Relaxed structures from a DFT study of Pd on Si's site in Si3N4 (P63/m)

They can include metastable forms and reference structures, such as a clean host or a free molecule. Learned potentials proposed many of the starting structures, and made any amorphous part.

A periodic cell (N96PdSi71, charge +1, net moment 1 μB), relaxed in HSE06:
168
Lattice="0 -13.173 0 11.4082 -6.5865 0 -3.8027 6.5865 11.6245" pbc="T T T"
N 8.641 -15.357 0.722
Si 5.526 -14.712 0.723
Pd 2.706 -14.276 0.725
Si 10.029 -14.312 0.721
N 5.032 -13.029 0.724
N 8.988 -11.197 0.721
N 1.378 -11.117 0.726
Si -0.229 -10.473 0.725
Si 7.398 -10.51 0.723
N -0.006 -8.764 0.725
N 7.624 -8.798 0.725
N 4.835 -8.739 0.729
Si 1.589 -8.108 0.726
Si 9.221 -8.118 0.725
Si 6.255 -7.743 0.73
N 1.403 -6.383 0.726
N 9.03 -6.392 0.725
N 5.207 -4.714 0.728
Si 3.61 -4.103 0.727
N 4.001 -2.401 0.724
N 1.115 -2.284 0.725
N 10.392 -17.579 2.183
Si 7.859 -15.867 2.184
N 6.286 -15.114 2.194
N 9.993 -13.369 2.173
Si 5.146 -12.011 2.194
Si 9.819 -11.645 2.174
Si 2.186 -11.537 2.196
N 6.582 -11.041 2.161
N 3.803 -10.944 2.171
Si 4.026 -9.227 2.18
N 10.069 -8.553 2.176
N 2.431 -8.547 2.181
N 6.232 -6.809 2.191
Si 1.368 -5.45 2.186
Si 9.003 -5.446 2.18
Si 6.044 -5.094 2.197
N 2.8 -4.465 2.189
N 0.007 -4.39 2.181
N 7.622 -4.4 2.177
Si 0.243 -2.679 2.196
N 2.213 -13.248 2.318
N 8.642 -15.357 3.634
Si 5.394 -14.686 3.636
Si 10.028 -14.314 3.626
N 5.185 -12.966 3.631
N 8.982 -11.203 3.623
Si -0.231 -10.475 3.645
Si 7.393 -10.516 3.623
N -0.005 -8.767 3.63
N 4.831 -8.757 3.636
N 7.618 -8.801 3.621
Si 1.59 -8.108 3.637
Si 9.212 -8.117 3.63
Si 6.245 -7.752 3.642
N 1.398 -6.386 3.638
N 9.025 -6.391 3.633
N 5.189 -4.605 3.627
Si 3.597 -3.912 3.63
N 3.791 -2.177 3.582
N 1.377 -11.123 3.665
N 1.032 -2.205 3.657
Si 2.387 -1.143 3.675
Si 5.177 -12.016 5.091
Si 2.208 -11.635 5.101
N 3.803 -10.972 5.086
N 6.584 -11.005 5.076
Si 4.015 -9.256 5.086
N 2.43 -8.551 5.087
N -1.417 -6.786 5.075
N 6.205 -6.792 5.085
Si 1.382 -5.432 5.085
Si 8.987 -5.436 5.085
Si -1.594 -5.063 5.079
Si 6.017 -5.067 5.086
N -0.001 -4.397 5.09
N 2.787 -4.408 5.08
N 7.607 -4.394 5.078
Si 0.209 -2.686 5.103
Si 7.818 -2.679 5.078
N -1.37 -1.975 5.088
N 6.229 -1.97 5.078
N 2.378 -0.192 5.114
N -1.024 2.18 5.093
N 8.623 -15.352 6.527
N 5.209 -12.97 6.537
N 8.978 -11.192 6.524
Si -0.214 -10.494 6.545
Si 7.391 -10.495 6.529
N -0.003 -8.777 6.547
N 4.822 -8.76 6.537
N 7.605 -8.78 6.535
Si 1.591 -8.104 6.538
Si 9.198 -8.107 6.538
Si -1.387 -7.739 6.519
Si 6.225 -7.739 6.538
N 1.41 -6.38 6.537
N 9.02 -6.382 6.538
N 5.176 -4.614 6.534
Si 3.591 -3.913 6.538
N 1.023 -2.18 6.549
N 3.801 -2.195 6.53
Si 5.394 -1.521 6.536
N 1.374 -11.194 6.554
Si 2.42 -1.153 6.555
Si 5.183 -12.023 7.99
N 3.804 -10.978 7.994
N 6.581 -10.996 7.981
Si 4.017 -9.263 7.987
N 2.427 -8.554 7.994
N -1.427 -6.779 7.961
N 6.191 -6.788 7.986
Si 1.375 -5.428 7.984
Si 6.012 -5.066 7.986
Si -1.595 -5.049 7.975
N -0.001 -4.387 7.995
N 2.784 -4.418 7.992
N 7.604 -4.398 7.982
Si 0.212 -2.671 7.998
Si 7.814 -2.687 7.972
N -1.371 -1.965 7.991
N 6.233 -1.976 7.985
N 2.402 -0.204 8.004
Si -2.42 1.153 7.989
Si 2.214 1.522 7.998
N -1.017 2.18 8.001
Si 7.374 -10.475 9.429
N 4.84 -8.77 9.433
N 7.6 -8.767 9.445
Si 1.592 -8.099 9.437
Si -1.416 -7.73 9.4
Si 6.227 -7.728 9.438
N 1.383 -6.379 9.442
N 5.18 -4.618 9.442
N -2.426 -4.538 9.412
Si 3.592 -3.93 9.446
N 1.029 -2.172 9.447
Si -2.212 -1.522 9.44
Si 5.409 -1.531 9.445
Si 2.442 -1.166 9.444
N -2.405 0.2 9.438
N 5.221 0.195 9.441
Si -0.206 2.676 9.449
N -2.772 4.382 9.418
N -0.012 -8.763 9.493
N 3.815 -2.215 9.452
N 1.387 1.983 9.456
N -1.59 -6.663 10.758
Si 5.2 -12.033 10.896
N 3.819 -10.986 10.896
N 6.589 -10.992 10.892
Si 4.057 -9.28 10.884
N 2.484 -8.527 10.878
N 6.191 -6.782 10.893
Si 1.343 -5.425 10.88
Si 6.016 -5.059 10.892
Si -1.617 -4.95 10.881
N 2.78 -4.455 10.908
N 0 -4.358 10.908
N 7.612 -4.39 10.892
Si 0.222 -2.641 10.902
N -1.372 -1.96 10.897
N 6.265 -1.966 10.898
N 2.43 -0.222 10.893
Si -2.435 1.136 10.89
Si 2.242 1.493 10.885
N -1.003 2.121 10.889
Si -3.56 3.908 10.879

A periodic cell (N96PdSi71, net moment 2 μB), relaxed in HSE06:
168
Lattice="0 -13.173 0 11.4082 -6.5865 0 -3.8027 6.5865 11.6245" pbc="T T T"
N 8.62 -15.345 0.723
Si 5.394 -14.697 0.724
Si 10.024 -14.328 0.722
N 5.21 -12.972 0.722
N 1.383 -11.202 0.712
N 8.978 -11.198 0.72
Si -0.207 -10.505 0.698
Si 7.392 -10.499 0.726
N -0.003 -8.785 0.714
N 4.822 -8.762 0.726
N 7.604 -8.785 0.729
Si 1.588 -8.111 0.734
Si 9.196 -8.11 0.721
Si 6.225 -7.741 0.732
N 9.008 -6.389 0.715
N 5.185 -4.61 0.748
N 1.02 -2.172 0.726
N 3.802 -2.199 0.721
Si 2.424 -1.154 0.723
N 1.397 -6.388 0.752
Si 3.594 -3.918 0.759
N 10.393 -17.598 2.128
Si 7.818 -15.852 2.174
N 6.233 -15.143 2.178
N 2.397 -13.372 2.173
N 9.99 -13.37 2.17
Si 5.181 -12.021 2.174
Si 2.213 -11.645 2.171
Si 9.816 -11.642 2.171
N 3.806 -10.976 2.17
N 6.584 -11.006 2.173
Si 4.015 -9.261 2.178
N 2.43 -8.552 2.185
N 10.034 -8.56 2.173
N 6.187 -6.791 2.183
Si 1.378 -5.428 2.193
Si 8.986 -5.439 2.169
Si 6.016 -5.066 2.195
N 0.001 -4.384 2.182
N 2.779 -4.403 2.204
N 7.607 -4.392 2.187
Si 0.214 -2.668 2.181
N 8.623 -15.35 3.625
Si 5.411 -14.687 3.636
Si 10.019 -14.321 3.617
N 5.215 -12.966 3.629
N 1.383 -11.175 3.615
N 8.979 -11.17 3.614
Si -0.221 -10.505 3.587
Si 7.382 -10.499 3.625
N -0.007 -8.775 3.618
N 4.836 -8.774 3.623
N 7.595 -8.791 3.634
Si 1.588 -8.099 3.634
Si 9.184 -8.122 3.621
Si 6.226 -7.74 3.631
N 1.399 -6.37 3.648
N 8.946 -6.415 3.602
N 5.167 -4.611 3.64
Si 3.592 -3.889 3.642
N 1.022 -2.159 3.632
N 3.813 -2.175 3.639
Si 2.425 -1.135 3.635
N -1.115 2.102 4.893
Si 5.176 -12.018 5.081
Si 2.19 -11.62 5.084
N 3.801 -10.974 5.077
N 6.585 -11.007 5.08
Si 4.033 -9.265 5.076
N 2.474 -8.516 5.069
N 6.175 -6.795 5.087
N -1.481 -6.746 5.052
Si 8.934 -5.467 5.06
Si 1.388 -5.393 5.081
Si 5.982 -5.072 5.095
Si -1.6 -5.02 5.067
N -0.001 -4.369 5.084
N 2.778 -4.368 5.088
N 7.568 -4.406 5.098
Si 0.213 -2.65 5.086
Si 7.836 -2.71 5.073
N -1.38 -1.965 5.081
N 6.264 -1.957 5.095
N 2.381 -0.18 5.088
N 0.069 -8.515 6.403
N 8.727 -15.436 6.545
N 5.206 -12.966 6.533
N 8.984 -11.179 6.533
Si 7.387 -10.499 6.531
N 4.829 -8.772 6.538
N 7.598 -8.788 6.536
Si 9.188 -8.112 6.537
Si 1.703 -8.017 6.522
Si 6.224 -7.743 6.538
Si -1.412 -7.642 6.511
N 8.962 -6.398 6.535
N 1.479 -6.31 6.542
N 5.148 -4.62 6.546
Si 3.579 -3.886 6.548
N 1.018 -2.153 6.542
N 3.806 -2.174 6.542
Si 5.403 -1.514 6.535
Si 2.422 -1.127 6.542
N 1.439 -11.121 6.565
Pd -0.369 -10.325 6.648
Si 5.182 -12.022 7.988
N 3.813 -10.974 8.009
N 6.591 -11.015 7.979
Si 4.026 -9.264 7.994
N 2.453 -8.526 7.987
N -1.444 -6.769 7.992
N 6.184 -6.795 7.992
Si 1.389 -5.399 8.005
Si 5.986 -5.072 7.993
Si -1.592 -5.036 7.989
N 0.001 -4.373 7.99
N 2.778 -4.374 8.008
N 7.579 -4.406 7.99
Si 0.21 -2.653 7.995
Si 7.826 -2.705 8
N -1.383 -1.964 7.999
N 6.258 -1.96 7.98
N 2.39 -0.188 8.002
Si -2.5 1.075 8.03
Si 2.212 1.542 8.018
N -1.045 1.913 8.222
Si 7.388 -10.515 9.432
N -0.013 -8.816 9.394
N 4.824 -8.764 9.447
N 7.589 -8.807 9.437
Si 1.584 -8.115 9.432
Si -1.384 -7.752 9.435
Si 6.226 -7.745 9.447
N 1.396 -6.384 9.438
N -2.424 -4.606 9.442
N 5.169 -4.613 9.448
N 1.021 -2.164 9.449
N 3.812 -2.182 9.447
Si 5.407 -1.517 9.439
N 5.215 0.203 9.438
N -2.779 4.394 9.444
Si 3.592 -3.894 9.456
Si -2.231 -1.552 9.462
Si 2.425 -1.142 9.451
N -2.507 0.149 9.499
N 1.408 1.994 9.485
Si -0.203 2.616 9.511
Si 5.186 -12.025 10.893
N 3.815 -10.976 10.912
N 6.592 -11.015 10.879
Si 4.013 -9.26 10.896
N 2.421 -8.558 10.889
N -1.403 -6.799 10.885
N 6.182 -6.793 10.897
Si 1.381 -5.436 10.896
Si -1.585 -5.069 10.889
Si 6.01 -5.068 10.896
N 0.005 -4.393 10.89
N 2.78 -4.409 10.898
N 7.602 -4.393 10.904
Si 0.213 -2.675 10.899
Si 7.818 -2.68 10.903
N -1.376 -1.98 10.907
N 6.236 -1.971 10.893
N 2.398 -0.202 10.909
Si -2.437 1.138 10.92
Si 2.227 1.523 10.926
N -1.02 2.146 10.959

A periodic cell (N96PdSi71, charge -1, net moment 3 μB), relaxed in HSE06:
168
Lattice="0 -13.173 0 11.4082 -6.5865 0 -3.8027 6.5865 11.6245" pbc="T T T"
N 8.648 -15.375 0.721
Si 5.494 -14.695 0.724
Pd 2.561 -14.272 0.727
Si 10.028 -14.33 0.718
N 5.198 -12.972 0.726
N 1.398 -11.16 0.728
N 8.979 -11.205 0.721
Si -0.196 -10.495 0.727
Si 7.395 -10.499 0.724
N 0.003 -8.775 0.724
N 7.616 -8.787 0.73
N 4.828 -8.717 0.732
Si 1.592 -8.096 0.729
Si 9.216 -8.12 0.727
Si 6.251 -7.736 0.735
N 1.395 -6.376 0.727
N 9.041 -6.388 0.727
N 5.2 -4.737 0.731
Si 3.635 -3.997 0.728
N 4.043 -2.369 0.724
N 0.911 -2.274 0.727
N 10.405 -17.582 2.186
Si 7.848 -15.861 2.183
N 6.301 -15.102 2.2
N 9.975 -13.382 2.166
Si 5.166 -12.007 2.181
Si 9.809 -11.657 2.176
Si 2.212 -11.578 2.221
N 6.584 -10.997 2.175
N 3.819 -10.93 2.175
Si 4.025 -9.227 2.179
N 10.014 -8.572 2.2
N 2.434 -8.534 2.181
N 6.24 -6.806 2.2
Si 1.375 -5.431 2.185
Si 9.008 -5.44 2.181
Si 6.038 -5.09 2.189
N -0.013 -4.414 2.215
N 2.796 -4.44 2.182
N 7.624 -4.401 2.18
Si 0.199 -2.689 2.188
N 2.35 -13.226 2.426
N 8.648 -15.37 3.637
Si 5.397 -14.682 3.626
Si 10.022 -14.318 3.619
N 5.222 -12.956 3.634
N 8.97 -11.207 3.627
Si -0.216 -10.469 3.647
Si 7.39 -10.502 3.63
N -0.006 -8.757 3.626
N 4.822 -8.743 3.64
Si 1.592 -8.102 3.637
Si 9.196 -8.111 3.644
Si 6.236 -7.745 3.648
N 1.407 -6.38 3.639
N 9.024 -6.383 3.64
N 5.184 -4.611 3.626
Si 3.593 -3.898 3.622
N 3.801 -2.179 3.637
N 1.387 -11.088 3.679
N 7.606 -8.789 3.654
N 1.019 -2.198 3.653
Si 2.398 -1.135 3.686
Si 5.18 -12.014 5.085
Si 2.204 -11.642 5.102
N 3.802 -10.973 5.091
N 6.58 -10.99 5.085
Si 4.011 -9.257 5.085
N 2.433 -8.541 5.09
N -1.423 -6.784 5.062
N 6.199 -6.786 5.092
Si 1.381 -5.427 5.085
Si 8.988 -5.429 5.088
Si -1.597 -5.06 5.078
Si 6.011 -5.061 5.083
N -0.004 -4.394 5.1
N 2.786 -4.407 5.08
N 7.603 -4.393 5.079
Si 0.211 -2.678 5.098
Si 7.815 -2.679 5.079
N -1.375 -1.971 5.098
N 6.232 -1.966 5.08
N -1.022 2.182 5.095
N 2.369 -0.195 5.151
N 8.623 -15.357 6.525
N 5.216 -12.965 6.537
N 8.976 -11.187 6.523
Si -0.212 -10.49 6.548
Si 7.392 -10.489 6.534
N -0.003 -8.774 6.526
N 4.823 -8.759 6.535
N 7.604 -8.773 6.547
Si 1.591 -8.1 6.539
Si 9.199 -8.101 6.545
Si -1.391 -7.738 6.504
Si 6.223 -7.736 6.541
N 1.41 -6.376 6.538
N 9.018 -6.376 6.541
N 5.172 -4.609 6.533
Si 3.586 -3.904 6.534
N 3.799 -2.19 6.543
Si 5.392 -1.519 6.532
N 1.374 -11.186 6.561
N 1.019 -2.183 6.556
Si 2.413 -1.151 6.571
N -1.435 -6.783 7.925
Si 5.185 -12.016 7.989
N 3.803 -10.977 7.992
N 6.582 -10.988 7.985
Si 4.015 -9.261 7.986
N 2.432 -8.549 7.99
N 6.185 -6.783 7.988
Si 1.376 -5.428 7.991
Si -1.601 -5.057 7.98
Si 6.01 -5.059 7.985
N -0.003 -4.39 7.997
N 2.779 -4.407 7.986
N 7.602 -4.393 7.974
Si 0.207 -2.675 8.003
Si 7.816 -2.677 7.982
N -1.37 -1.956 7.995
N 6.228 -1.974 7.98
N 2.395 -0.198 8.015
Si -2.42 1.161 7.994
Si 2.209 1.527 8.005
N -1.016 2.181 8.002
Si 7.389 -10.468 9.432
N -0.001 -8.766 9.437
N 4.846 -8.78 9.427
N 7.599 -8.756 9.446
Si 1.596 -8.095 9.446
Si -1.404 -7.722 9.39
Si 6.221 -7.729 9.438
N 1.42 -6.37 9.442
N 5.168 -4.622 9.437
N -2.418 -4.503 9.402
Si 3.586 -3.917 9.441
N 1.02 -2.16 9.449
N 3.802 -2.204 9.431
Si -2.211 -1.515 9.446
Si 5.392 -1.526 9.435
N -2.397 0.207 9.44
N 5.222 0.203 9.438
N -2.785 4.389 9.426
Si 2.432 -1.16 9.45
N 1.384 1.979 9.462
Si -0.208 2.689 9.459
N -1.452 -6.64 10.652
Si 5.206 -12.026 10.896
N 3.822 -10.987 10.894
N 6.601 -10.995 10.893
Si 4.046 -9.274 10.883
N 2.499 -8.514 10.872
N 6.173 -6.795 10.894
Si 1.363 -5.421 10.895
Si 6.007 -5.07 10.89
Si -1.591 -4.993 10.86
N 2.782 -4.412 10.898
N 7.592 -4.413 10.86
N 0.016 -4.345 10.909
Si 7.805 -2.688 10.891
Si 0.222 -2.642 10.908
N 6.211 -1.986 10.878
N -1.369 -1.947 10.901
N 2.437 -0.219 10.895
Si -2.428 1.156 10.894
Si 2.236 1.497 10.897
N -1.007 2.146 10.899

A periodic cell (N96PdSi71, charge -2, net moment 2 μB), relaxed in HSE06:
168
Lattice="0 -13.173 0 11.4082 -6.5865 0 -3.8027 6.5865 11.6245" pbc="T T T"
N 8.623 -15.347 0.723
Si 5.394 -14.702 0.719
Si 10.027 -14.33 0.722
N 5.212 -12.975 0.717
N 1.395 -11.193 0.7
N 8.982 -11.2 0.718
Si -0.198 -10.506 0.666
Si 7.395 -10.502 0.726
N 0 -8.785 0.691
N 4.819 -8.762 0.725
N 7.599 -8.787 0.735
Si 1.589 -8.106 0.732
Si 9.191 -8.109 0.719
Si 6.221 -7.74 0.732
N 1.398 -6.386 0.748
N 9.006 -6.391 0.707
N 1.014 -2.167 0.722
N 3.804 -2.199 0.743
Si 2.426 -1.156 0.715
N 5.197 -4.608 0.753
Si 3.603 -3.92 0.777
N 10.413 -17.61 2.071
Si 7.82 -15.849 2.178
N 6.23 -15.151 2.17
N 2.4 -13.377 2.164
N 9.992 -13.375 2.17
Si 5.18 -12.026 2.169
Si 9.821 -11.652 2.169
Si 2.213 -11.649 2.166
N 3.81 -10.979 2.153
N 6.589 -11.016 2.171
Si 4.009 -9.262 2.179
N 2.428 -8.551 2.184
N 10.028 -8.568 2.169
N 6.182 -6.795 2.183
Si 1.381 -5.435 2.193
Si 9.003 -5.436 2.169
Si 6.028 -5.067 2.197
N 0.003 -4.389 2.176
N 2.779 -4.41 2.215
N 7.618 -4.391 2.189
Si 0.21 -2.673 2.174
N 8.598 -15.322 3.625
Si 5.404 -14.698 3.628
Si 10.019 -14.327 3.633
N 5.225 -12.974 3.619
N 1.394 -11.19 3.605
N 8.988 -11.177 3.612
Si -0.217 -10.508 3.553
Si 7.39 -10.514 3.623
N -0.008 -8.775 3.584
N 4.824 -8.767 3.624
N 7.585 -8.808 3.632
Si 1.58 -8.11 3.646
Si 9.171 -8.128 3.616
Si 6.223 -7.746 3.632
N 1.404 -6.375 3.648
N 8.896 -6.441 3.579
N 5.162 -4.626 3.637
Si 3.591 -3.9 3.647
N 1.016 -2.164 3.623
N 3.811 -2.192 3.621
Si 2.429 -1.151 3.62
N -1.209 2.133 4.721
N 3.833 -10.978 5.036
Si 8.926 -5.447 5.026
Si 5.188 -12.022 5.073
Si 2.221 -11.645 5.083
N 6.605 -11.021 5.077
Si 4.01 -9.267 5.079
N 2.448 -8.534 5.082
N -1.473 -6.758 5.061
N 6.169 -6.802 5.088
Si 1.387 -5.411 5.091
Si 5.974 -5.076 5.098
Si -1.593 -5.045 5.069
N 0 -4.372 5.078
N 2.769 -4.367 5.088
N 7.542 -4.402 5.097
Si 0.207 -2.654 5.081
Si 7.823 -2.699 5.082
N -1.383 -1.957 5.077
N 6.229 -1.976 5.082
N 2.418 -0.212 5.06
N 8.619 -15.348 6.535
N 5.214 -12.97 6.528
N 1.526 -11.244 6.537
N 8.995 -11.169 6.527
Si 7.403 -10.495 6.523
N 4.827 -8.783 6.536
N 7.603 -8.779 6.531
N 0.018 -8.557 6.531
Si 1.592 -8.073 6.537
Si 9.192 -8.079 6.536
Si 6.214 -7.75 6.538
Si -1.39 -7.699 6.531
N 8.985 -6.365 6.537
N 1.493 -6.321 6.542
N 5.123 -4.64 6.544
Si 3.568 -3.889 6.549
N 3.799 -2.181 6.542
N 1.012 -2.147 6.536
Si 5.396 -1.522 6.533
Si 2.423 -1.123 6.537
Pd -0.407 2.601 6.535
Si 5.189 -12.023 7.983
N 3.834 -10.978 8.033
N 6.606 -11.022 7.965
Si 4.011 -9.267 7.994
N 2.448 -8.535 7.992
N -1.471 -6.759 8.002
N 6.169 -6.801 7.99
Si 1.388 -5.411 7.992
Si 5.972 -5.076 7.988
Si -1.591 -5.046 7.985
N 0.002 -4.373 7.987
N 2.769 -4.366 8.012
N 7.54 -4.402 7.986
Si 0.207 -2.654 7.99
Si 7.822 -2.699 7.988
N -1.382 -1.954 7.995
N 6.227 -1.978 7.985
N 2.418 -0.212 8.014
Si -2.483 1.138 8.049
Si 2.222 1.529 7.991
N -1.205 2.127 8.347
Si 7.394 -10.513 9.415
N 4.825 -8.765 9.449
N 7.588 -8.806 9.427
Si 1.582 -8.113 9.429
Si -1.388 -7.743 9.43
Si 6.224 -7.745 9.445
N 1.411 -6.376 9.436
N -2.414 -4.587 9.439
N 1.017 -2.166 9.448
Si 5.401 -1.525 9.438
N 5.222 0.197 9.435
N -2.811 4.437 9.446
N -0.007 -8.777 9.48
N 5.156 -4.628 9.451
Si 3.587 -3.9 9.458
N 3.807 -2.193 9.467
Si -2.235 -1.539 9.456
Si 2.427 -1.151 9.453
N -2.516 0.148 9.498
N 1.395 1.983 9.47
Si -0.216 2.662 9.516
Si 5.185 -12.026 10.886
N 3.812 -10.979 10.914
N 6.594 -11.018 10.853
Si 4.013 -9.262 10.895
N 2.43 -8.553 10.891
N -1.41 -6.79 10.89
N 6.18 -6.794 10.897
Si 1.382 -5.437 10.89
Si -1.581 -5.066 10.882
Si 6.019 -5.068 10.891
N 0.009 -4.391 10.884
N 2.779 -4.41 10.904
N 7.609 -4.39 10.899
Si 0.21 -2.674 10.896
Si 7.816 -2.675 10.892
N -1.375 -1.975 10.903
N 6.224 -1.982 10.896
N 2.396 -0.205 10.91
Si -2.41 1.151 10.908
Si 2.215 1.526 10.91
N -0.999 2.15 10.998

A periodic cell (N96PdSi71, charge -3, net moment 1 μB), relaxed in HSE06:
168
Lattice="0 -13.173 0 11.4082 -6.5865 0 -3.8027 6.5865 11.6245" pbc="T T T"
N 8.617 -15.335 0.711
Si 5.38 -14.706 0.712
Si 10.029 -14.326 0.719
N 5.21 -12.976 0.718
N 1.391 -11.199 0.707
N 8.978 -11.192 0.713
Si -0.201 -10.509 0.731
Si 7.39 -10.496 0.728
N -0.002 -8.784 0.7
N 4.818 -8.763 0.724
N 7.6 -8.781 0.74
Si 1.584 -8.103 0.728
Si 9.192 -8.096 0.731
Si 6.22 -7.737 0.735
N 1.401 -6.38 0.731
N 9.014 -6.375 0.739
N 5.185 -4.616 0.749
Si 3.591 -3.921 0.737
N 1.007 -2.161 0.721
N 3.791 -2.202 0.722
Si 2.42 -1.155 0.714
N 10.009 -13.351 2.149
N 10.437 -17.602 2.162
Si 7.804 -15.82 2.166
N 6.199 -15.174 2.152
N 2.398 -13.381 2.165
Si 5.177 -12.034 2.178
Si 2.193 -11.653 2.179
Si 9.819 -11.638 2.164
N 3.8 -10.988 2.154
N 6.585 -11.01 2.175
Si 4.002 -9.272 2.174
N 10.029 -8.561 2.179
N 2.427 -8.55 2.176
N 6.193 -6.791 2.186
Si 1.373 -5.429 2.178
Si 9.021 -5.404 2.208
Si 6.02 -5.059 2.201
N -0.001 -4.378 2.173
N 2.757 -4.39 2.182
N 7.614 -4.376 2.212
Si 0.212 -2.665 2.176
N 8.537 -15.196 3.568
Si 5.432 -14.723 3.649
Si 10.005 -14.297 3.615
N 5.241 -12.989 3.622
N 1.369 -11.203 3.62
N 8.99 -11.178 3.614
Si 7.394 -10.51 3.628
N 4.825 -8.778 3.612
N 7.593 -8.798 3.634
N -0.018 -8.737 3.58
Si 1.575 -8.105 3.64
Si 9.182 -8.119 3.631
Si 6.213 -7.755 3.628
N 1.415 -6.366 3.634
N 8.962 -6.42 3.62
N 5.101 -4.664 3.622
Si 3.56 -3.891 3.628
N 1.018 -2.162 3.627
N 3.812 -2.19 3.621
Si 2.436 -1.147 3.627
Si -0.266 -10.458 3.748
N 9.698 -4.04 4.694
N 3.861 -10.987 5.008
Si 8.81 -5.422 5.047
Si 7.986 -2.828 5.042
Si 5.207 -12.035 5.075
Si 2.235 -11.63 5.094
N 6.618 -11.021 5.084
Si 4.014 -9.279 5.073
N 2.458 -8.532 5.068
N -1.45 -6.762 5.067
N 6.128 -6.831 5.087
Si 1.379 -5.422 5.091
Si -1.592 -5.059 5.075
Si 5.865 -5.113 5.103
N 7.399 -4.457 5.131
N -0.002 -4.377 5.08
N 2.747 -4.358 5.082
Si 0.214 -2.661 5.086
N -1.378 -1.969 5.084
N 6.271 -2.025 5.073
N 2.416 -0.207 5.069
Pd -0.249 2.444 6.14
N 8.598 -15.321 6.539
N 5.238 -12.983 6.532
N 8.999 -11.179 6.533
Si 7.412 -10.502 6.534
N 4.828 -8.805 6.537
N 7.605 -8.785 6.534
N 0.021 -8.646 6.494
Si 1.577 -8.112 6.527
Si 9.191 -8.078 6.534
Si -1.37 -7.756 6.524
Si 6.208 -7.766 6.54
N 8.974 -6.37 6.519
N 1.483 -6.342 6.541
N 1.022 -2.152 6.539
N 3.811 -2.184 6.539
Si 5.437 -1.549 6.505
Si 2.439 -1.123 6.54
N 1.663 -11.174 6.574
N 5.056 -4.687 6.564
Si 3.539 -3.882 6.552
Si 5.218 -12.039 7.994
N 6.626 -11.028 7.984
Si 4.015 -9.278 7.997
N 2.456 -8.536 7.991
N -1.437 -6.78 7.991
N 6.169 -6.81 7.986
Si 1.378 -5.424 7.989
Si -1.591 -5.07 7.986
Si 5.972 -5.082 7.983
N -0.005 -4.379 7.988
N 2.741 -4.356 8.018
N 7.54 -4.405 7.982
Si 0.208 -2.661 7.988
Si 7.827 -2.699 7.971
N -1.378 -1.952 7.991
N 6.221 -1.995 7.992
N 2.428 -0.219 8.021
Si -2.446 1.169 8.017
Si 2.266 1.525 8.016
N 3.877 -10.989 8.076
N -1.161 2.152 8.19
Si 7.4 -10.514 9.442
N 4.827 -8.764 9.449
N 7.594 -8.805 9.434
Si 1.581 -8.122 9.423
Si -1.382 -7.756 9.423
Si 6.227 -7.747 9.443
N 1.41 -6.381 9.439
N -2.415 -4.605 9.444
N 5.149 -4.637 9.448
N 1.014 -2.168 9.449
Si -2.232 -1.526 9.448
Si 5.402 -1.533 9.439
Si -0.229 2.647 9.425
N -2.813 4.436 9.445
N -0.003 -8.787 9.462
Si 3.58 -3.905 9.456
N 3.805 -2.199 9.474
Si 2.427 -1.157 9.457
N -2.497 0.162 9.471
N 5.239 0.191 9.455
N 1.399 1.979 9.466
Si 5.189 -12.022 10.906
N 3.809 -10.98 10.928
N 6.597 -11.011 10.892
Si 4.011 -9.262 10.892
N 2.425 -8.557 10.887
N -1.408 -6.795 10.886
N 6.186 -6.791 10.891
Si 1.378 -5.44 10.892
Si -1.584 -5.072 10.889
Si 6.016 -5.066 10.888
N 0.006 -4.392 10.887
N 2.774 -4.409 10.908
N 7.605 -4.388 10.897
Si 0.206 -2.675 10.896
Si 7.812 -2.672 10.889
N -1.377 -1.972 10.899
N 6.219 -1.981 10.906
N 2.396 -0.206 10.912
Si -2.411 1.155 10.885
Si 2.209 1.527 10.909
N -1 2.152 10.941
